Relaxed surfaces of FeGaNb4 (P4/mcc)

Miller indices refer to the conventional cell with roughly a = 6.2 Å, c = 5.1 Å. A slab's termination, or an adsorbate's site, needn't be the most stable one. Unless it was free, the lattice is the bulk crystal's, which may come from another functional.

A (100) slab (8 Fe, 8 Ga and 32 Nb atoms), relaxed in r2SCAN:
48
Lattice="5.046 0 0 0 12.5691 0 0 0 27.3491" pbc="T T F"
Ga 1.262 9.427 7.389
Ga 3.785 9.427 7.389
Nb 0 1.153 8.739
Nb 2.523 5.129 8.739
Nb 0 7.297 8.678
Nb 2.523 11.556 8.679
Nb 2.523 8.424 9.715
Nb 0 10.429 9.716
Nb 2.523 2.199 9.76
Nb 0 4.085 9.761
Fe 1.251 0.035 10.368
Fe 3.795 0.035 10.368
Fe 1.272 6.249 10.367
Fe 3.774 6.249 10.367
Nb 0 2.075 11.544
Nb 2.523 4.209 11.544
Nb 0 8.311 11.483
Nb 2.523 10.543 11.483
Nb 2.523 0.906 12.607
Nb 0 5.378 12.607
Nb 2.523 7.186 12.592
Nb 0 11.667 12.592
Ga 1.262 9.427 13.639
Ga 3.784 9.427 13.639
Ga 1.261 3.142 13.71
Ga 3.785 3.142 13.71
Nb 0 7.191 14.742
Nb 2.523 11.662 14.742
Nb 0 0.901 14.757
Nb 2.523 5.383 14.757
Nb 2.523 8.36 15.805
Nb 0 10.493 15.805
Nb 2.523 2.026 15.866
Nb 0 4.258 15.866
Fe 1.272 6.319 16.981
Fe 3.774 6.319 16.981
Fe 1.251 12.534 16.982
Fe 3.795 12.534 16.982
Nb 0 2.139 17.634
Nb 2.523 4.145 17.633
Nb 0 8.484 17.589
Nb 2.523 10.369 17.588
Nb 2.523 7.438 18.61
Nb 0 11.413 18.61
Nb 2.523 1.013 18.671
Nb 0 5.271 18.67
Ga 1.262 3.142 19.96
Ga 3.785 3.142 19.96

A (100) slab (8 Fe, 8 Ga and 32 Nb atoms), relaxed in r2SCAN with the first 16 atoms held:
48
Lattice="5.046 0 0 0 12.5691 0 0 0 26.3051" pbc="T T F"
Nb 0 2.098 11.462
Nb 2.523 4.186 11.462
Nb 0 8.383 11.462
Nb 2.523 10.471 11.462
Nb 2.523 0.93 12.631
Nb 0 5.354 12.631
Nb 2.523 7.215 12.631
Nb 0 11.639 12.631
Ga 1.262 3.142 13.675
Ga 3.785 3.142 13.675
Ga 1.262 9.427 13.675
Ga 3.785 9.427 13.675
Nb 0 0.93 14.719
Nb 2.523 5.354 14.719
Nb 0 7.215 14.719
Nb 2.523 11.639 14.719
Ga 1.262 3.142 7.343
Ga 3.785 3.142 7.343
Ga 1.262 9.427 7.343
Ga 3.785 9.427 7.343
Nb 0 1.003 8.633
Nb 2.523 5.281 8.633
Nb 0 7.288 8.633
Nb 2.523 11.566 8.633
Nb 2.523 2.15 9.672
Nb 0 4.135 9.672
Nb 2.523 8.434 9.672
Nb 0 10.419 9.672
Fe 1.262 0 10.415
Fe 3.785 0 10.415
Fe 1.262 6.285 10.415
Fe 3.785 6.285 10.415
Nb 2.523 2.051 15.808
Nb 0 4.233 15.808
Nb 2.523 8.336 15.808
Nb 0 10.518 15.808
Fe 1.262 0 16.988
Fe 3.785 0 16.988
Fe 1.262 6.285 16.988
Fe 3.785 6.285 16.988
Nb 0 2.193 17.569
Nb 2.523 4.092 17.569
Nb 0 8.477 17.569
Nb 2.523 10.376 17.569
Nb 2.523 1.149 18.581
Nb 0 5.135 18.581
Nb 2.523 7.434 18.581
Nb 0 11.42 18.581

A (110) slab (8 Fe, 8 Ga and 32 Nb atoms), relaxed in r2SCAN:
48
Lattice="5.046 0 0 0 8.8877 0 0 0 32.3943" pbc="T T F"
Nb 2.523 1.347 7.948
Nb 0 7.541 7.948
Nb 0 2.077 9.086
Nb 2.523 6.811 9.086
Ga 1.262 4.444 9.249
Ga 3.785 4.444 9.249
Fe 1.262 0 9.366
Fe 3.785 0 9.366
Nb 2.523 2.198 10.511
Nb 0 6.69 10.511
Nb 0 0.768 11.682
Nb 0 3.652 11.748
Nb 2.523 5.235 11.748
Nb 2.523 8.12 11.682
Nb 2.523 2.295 13.158
Nb 0 6.593 13.158
Ga 1.262 0 14.01
Ga 3.785 0 14.01
Fe 1.262 4.444 13.951
Fe 3.785 4.444 13.951
Nb 0 2.322 14.788
Nb 2.523 6.566 14.788
Nb 2.523 3.615 16.081
Nb 0 5.273 16.081
Nb 2.523 0.83 16.313
Nb 0 8.058 16.313
Nb 0 2.122 17.606
Nb 2.523 6.766 17.606
Fe 1.262 0 18.443
Fe 3.785 0 18.443
Ga 1.262 4.444 18.384
Ga 3.785 4.444 18.384
Nb 2.523 2.149 19.237
Nb 0 6.739 19.237
Nb 0 0.791 20.646
Nb 2.523 8.096 20.646
Nb 0 3.676 20.712
Nb 2.523 5.212 20.712
Nb 2.523 2.246 21.883
Nb 0 6.641 21.883
Fe 1.262 4.444 23.028
Fe 3.785 4.444 23.028
Ga 1.262 0 23.145
Ga 3.785 0 23.145
Nb 0 2.367 23.309
Nb 2.523 6.521 23.309
Nb 2.523 3.097 24.447
Nb 0 5.791 24.447

A (101) slab (12 Fe, 12 Ga and 48 Nb atoms), relaxed in r2SCAN:
72
Lattice="10.2203 0 0 2.4914 9.9119 0 0 0 25.4193" pbc="T T F"
Nb 8.194 3.467 7.625
Fe 5.852 4.369 7.595
Ga 10.768 4.475 7.604
Nb 4.329 8.423 7.625
Fe 12.208 9.325 7.595
Ga 6.904 9.431 7.604
Nb 3.296 4.015 7.802
Nb 9.652 8.971 7.802
Nb 0.671 1.696 8.259
Nb 7.027 6.652 8.259
Nb 5.812 1.835 8.353
Nb 1.948 6.791 8.353
Nb 8.332 1.186 9.4
Nb 3.075 1.261 9.425
Nb 4.468 6.142 9.4
Nb 9.431 6.217 9.425
Fe 4.508 3.4 9.673
Fe 10.864 8.356 9.673
Ga 9.665 3.543 9.817
Ga 5.8 8.499 9.817
Nb 6.997 4.229 10.003
Nb 3.132 9.185 10.003
Nb 2.012 4.246 10.143
Nb 8.368 9.202 10.143
Nb 5.719 1.824 11.325
Nb 1.854 6.78 11.325
Nb 0.764 1.744 11.405
Nb 7.12 6.7 11.405
Fe 3.232 2.522 11.693
Ga 8.341 2.56 11.747
Ga 4.477 7.516 11.747
Fe 9.588 7.478 11.693
Nb 4.61 4.751 12.005
Nb 10.966 9.707 12.005
Nb 9.674 4.916 12.165
Nb 5.81 9.872 12.165
Nb 1.919 4.124 13.254
Nb 8.275 9.08 13.254
Nb 6.984 4.289 13.414
Nb 3.119 9.245 13.414
Ga 7.117 1.524 13.672
Fe 2.005 1.562 13.726
Ga 3.252 6.48 13.672
Fe 8.361 6.518 13.726
Nb 4.473 2.34 14.014
Nb 10.829 7.296 14.014
Nb 9.739 2.26 14.095
Nb 5.875 7.216 14.095
Nb 9.581 4.794 15.277
Nb 5.716 9.75 15.277
Nb 4.596 4.811 15.417
Nb 10.952 9.767 15.417
Ga 5.793 0.541 15.603
Ga 1.929 5.497 15.603
Fe 0.729 0.684 15.746
Fe 7.085 5.64 15.746
Nb 2.162 2.823 15.994
Nb 7.125 2.898 16.019
Nb 8.518 7.779 15.994
Nb 3.261 7.854 16.019
Nb 9.645 2.249 17.066
Nb 5.781 7.205 17.066
Nb 4.567 2.388 17.161
Nb 10.922 7.344 17.161
Nb 1.941 0.069 17.617
Nb 8.297 5.025 17.617
Nb 7.264 0.617 17.795
Ga 11.046 4.565 17.815
Fe 5.741 4.671 17.824
Nb 3.4 5.573 17.795
Ga 7.181 9.521 17.815
Fe 12.097 9.627 17.824

A (111) slab (16 Fe, 16 Ga and 64 Nb atoms), relaxed in r2SCAN:
96
Lattice="8.8877 0 0 0 13.4477 0 0 0 27.999" pbc="T T F"
Fe 0.068 2.823 7.983
Ga 4.302 2.789 7.986
Nb 1.841 4.856 8.014
Fe 4.512 9.547 7.983
Ga 8.746 9.512 7.986
Nb 6.285 11.58 8.014
Nb 6.696 1.521 8.34
Nb 2.252 8.245 8.34
Nb 6.822 4.233 8.521
Nb 2.378 10.957 8.521
Nb 3.661 0.335 9.121
Nb 0.813 0.557 9.071
Nb 8.105 7.059 9.121
Nb 5.257 7.281 9.071
Fe 0.027 4.772 9.645
Ga 4.364 4.775 9.603
Fe 4.471 11.496 9.645
Ga 8.808 11.499 9.603
Nb 2.215 3.081 9.809
Nb 6.659 9.805 9.809
Nb 2.149 6.266 10.221
Nb 6.593 12.99 10.221
Nb 8.162 2.38 10.611
Nb 3.718 9.103 10.611
Nb 5.26 2.341 10.681
Nb 0.816 9.065 10.681
Nb 6.739 5.073 11.222
Nb 2.295 11.797 11.222
Fe 8.843 6.669 11.446
Fe 4.399 13.393 11.446
Ga 4.48 6.586 11.549
Ga 0.037 13.31 11.549
Nb 2.294 1.36 11.74
Nb 6.738 8.084 11.74
Nb 0.776 4.293 12.257
Nb 5.22 11.017 12.257
Nb 3.605 4.155 12.359
Nb 8.048 10.879 12.359
Nb 6.578 0.32 12.971
Nb 2.134 7.044 12.971
Fe 4.458 1.82 13.165
Ga 8.885 1.795 13.19
Fe 0.015 8.544 13.165
Ga 4.441 8.519 13.19
Nb 6.58 3.293 13.346
Nb 2.136 10.017 13.346
Nb 8.054 6.161 13.905
Nb 3.61 12.885 13.905
Nb 5.277 6.049 14.094
Nb 0.833 12.773 14.094
Nb 2.308 2.194 14.653
Nb 6.752 8.918 14.653
Ga 0.003 3.691 14.809
Fe 4.429 3.666 14.834
Ga 4.446 10.415 14.809
Fe 8.873 10.39 14.834
Nb 2.31 5.166 15.028
Nb 6.754 11.89 15.028
Nb 5.283 1.331 15.64
Nb 0.839 8.055 15.64
Nb 8.112 1.193 15.742
Nb 3.668 7.917 15.742
Nb 6.594 4.127 16.259
Nb 2.15 10.851 16.259
Ga 8.851 5.624 16.45
Ga 4.407 12.348 16.45
Fe 4.488 5.542 16.553
Fe 0.044 12.266 16.553
Nb 2.149 0.414 16.776
Nb 6.593 7.138 16.776
Nb 3.628 3.146 17.318
Nb 8.071 9.869 17.318
Nb 0.726 3.107 17.388
Nb 5.17 9.831 17.388
Nb 2.295 5.944 17.778
Nb 6.739 12.668 17.778
Nb 6.673 2.406 18.189
Nb 2.229 9.13 18.189
Ga 4.523 0.712 18.396
Fe 8.861 0.714 18.354
Ga 0.08 7.435 18.396
Fe 4.417 7.438 18.354
Nb 8.075 4.93 18.928
Nb 5.226 5.151 18.878
Nb 3.631 11.653 18.928
Nb 0.783 11.875 18.878
Nb 2.066 1.254 19.478
Nb 6.509 7.978 19.478
Nb 2.191 3.965 19.659
Nb 6.635 10.689 19.659
Nb 7.046 0.63 19.985
Ga 4.586 2.698 20.013
Fe 8.819 2.664 20.016
Nb 2.602 7.354 19.985
Ga 0.142 9.422 20.013
Fe 4.375 9.387 20.016

A (210) slab (16 Fe, 16 Ga and 64 Nb atoms), relaxed in r2SCAN with the first 38 atoms held:
96
Lattice="5.046 0 0 0 28.1054 0 0 0 25.6108" pbc="T T F"
Nb 2.523 11.349 10.825
Nb 2.523 25.401 10.825
Nb 0 9.781 11.347
Nb 0 23.834 11.347
Ga 1.262 1.405 11.712
Ga 3.785 1.405 11.712
Nb 0 13.012 11.657
Ga 1.262 15.458 11.712
Ga 3.785 15.458 11.712
Nb 0 27.065 11.657
Nb 0 3.851 11.768
Nb 0 17.903 11.768
Nb 0 7.082 12.077
Nb 0 21.135 12.077
Nb 2.523 5.515 12.6
Nb 2.523 19.567 12.6
Nb 2.523 8.949 13.011
Nb 2.523 23.002 13.011
Fe 1.262 11.242 13.118
Fe 3.785 11.242 13.118
Fe 1.262 25.295 13.118
Fe 3.785 25.295 13.118
Nb 2.523 13.535 13.224
Nb 2.523 27.588 13.224
Nb 2.523 2.917 13.635
Nb 2.523 16.97 13.635
Nb 0 1.35 14.158
Nb 0 15.402 14.158
Nb 0 4.581 14.467
Ga 1.262 7.026 14.523
Ga 3.785 7.026 14.523
Nb 0 18.634 14.467
Ga 1.262 21.079 14.523
Ga 3.785 21.079 14.523
Nb 0 9.472 14.578
Nb 0 23.525 14.578
Nb 0 12.703 14.888
Nb 0 26.756 14.888
Fe 1.267 0.141 7.274
Fe 3.779 0.141 7.274
Fe 1.267 14.193 7.274
Fe 3.779 14.193 7.274
Nb 2.523 12.046 7.704
Nb 2.523 26.099 7.704
Nb 2.523 2.312 7.876
Nb 2.523 16.364 7.876
Nb 2.523 5.523 8.252
Nb 2.523 19.576 8.252
Nb 0 4.024 8.701
Nb 0 18.077 8.701
Ga 1.258 9.831 8.814
Ga 3.788 9.831 8.814
Ga 1.258 23.884 8.814
Ga 3.788 23.884 8.814
Nb 0 12.332 9.002
Nb 0 26.385 9.002
Nb 0 7.338 9.109
Nb 0 21.391 9.109
Nb 0 1.368 9.276
Nb 0 15.42 9.276
Nb 2.523 13.985 9.761
Nb 2.523 28.038 9.761
Fe 1.261 5.65 10.191
Fe 3.785 5.65 10.191
Fe 1.261 19.703 10.191
Fe 3.785 19.703 10.191
Nb 2.523 3.325 10.27
Nb 2.523 17.378 10.27
Nb 2.523 7.97 10.466
Nb 2.523 22.023 10.466
Nb 2.523 11.078 15.495
Nb 2.523 25.131 15.495
Nb 2.523 0.408 15.729
Nb 2.523 14.461 15.729
Nb 2.523 5.139 16.048
Nb 2.523 19.191 16.048
Fe 1.282 2.928 16.069
Fe 3.764 2.928 16.069
Fe 1.282 16.981 16.069
Fe 3.764 16.981 16.069
Nb 2.523 8.463 16.422
Nb 2.523 22.516 16.422
Nb 0 7.037 16.848
Nb 0 21.09 16.848
Nb 0 0.99 17.038
Nb 0 15.043 17.038
Nb 0 10.074 17.066
Nb 0 24.127 17.066
Nb 0 4.271 17.483
Ga 1.259 12.629 17.451
Ga 3.787 12.629 17.451
Nb 0 18.324 17.483
Ga 1.259 26.681 17.451
Ga 3.787 26.681 17.451
Nb 2.523 2.024 17.875
Nb 2.523 16.077 17.875

A (112) slab (12 Fe, 12 Ga and 48 Nb atoms), relaxed in r2SCAN:
72
Lattice="8.8877 0 0 0 10.2203 0 0 0 27.1286" pbc="T T F"
Nb 2.079 1.755 7.814
Fe 0.048 3.199 7.85
Nb 2.366 6.865 7.814
Fe 4.396 8.308 7.849
Ga 4.429 3.205 7.878
Ga 0.015 8.315 7.877
Nb 8.038 0.706 8.194
Nb 5.294 5.815 8.194
Nb 5.375 0.588 8.289
Nb 7.956 5.698 8.289
Nb 2.093 4.367 8.933
Nb 2.352 9.477 8.932
Nb 6.75 3.048 9.438
Nb 6.582 8.158 9.438
Nb 0.726 1.894 10.224
Fe 8.816 4.449 10.232
Nb 3.718 7.005 10.224
Fe 4.516 9.559 10.232
Nb 3.628 1.76 10.27
Ga 4.467 4.332 10.279
Nb 0.816 6.87 10.27
Ga 8.864 9.442 10.279
Nb 6.605 0.639 10.967
Nb 6.726 5.749 10.967
Nb 2.132 4.268 11.801
Nb 2.312 9.378 11.8
Nb 8.092 3.137 12.399
Nb 5.24 8.247 12.399
Ga 0.017 0.48 12.486
Fe 4.452 0.531 12.469
Nb 5.306 2.98 12.51
Ga 4.426 5.59 12.486
Fe 8.88 5.641 12.469
Nb 8.026 8.09 12.51
Nb 2.315 1.851 13.158
Nb 2.129 6.962 13.158
Nb 6.573 0.385 13.971
Nb 6.758 5.495 13.971
Ga 8.87 1.757 14.643
Nb 0.862 4.367 14.618
Ga 4.461 6.867 14.643
Nb 3.582 9.477 14.618
Fe 4.436 1.706 14.66
Nb 3.648 4.21 14.73
Fe 0.008 6.816 14.659
Nb 0.796 9.32 14.73
Nb 6.576 3.079 15.329
Nb 6.756 8.189 15.328
Nb 2.283 1.598 16.162
Nb 2.161 6.708 16.162
Ga 0.023 3.015 16.85
Ga 4.42 8.125 16.849
Nb 8.161 0.342 16.905
Nb 5.26 0.477 16.858
Fe 4.371 2.898 16.897
Nb 5.17 5.452 16.905
Nb 8.072 5.586 16.858
Fe 0.072 8.008 16.896
Nb 2.306 4.299 17.69
Nb 2.138 9.409 17.69
Nb 6.536 2.98 18.196
Nb 6.795 8.09 18.196
Nb 3.512 1.648 18.839
Nb 0.931 6.758 18.839
Nb 0.85 1.531 18.934
Nb 3.594 6.641 18.934
Nb 6.809 0.482 19.315
Fe 4.491 4.149 19.28
Ga 8.873 4.142 19.251
Nb 6.522 5.592 19.315
Ga 4.458 9.252 19.251
Fe 8.84 9.257 19.279
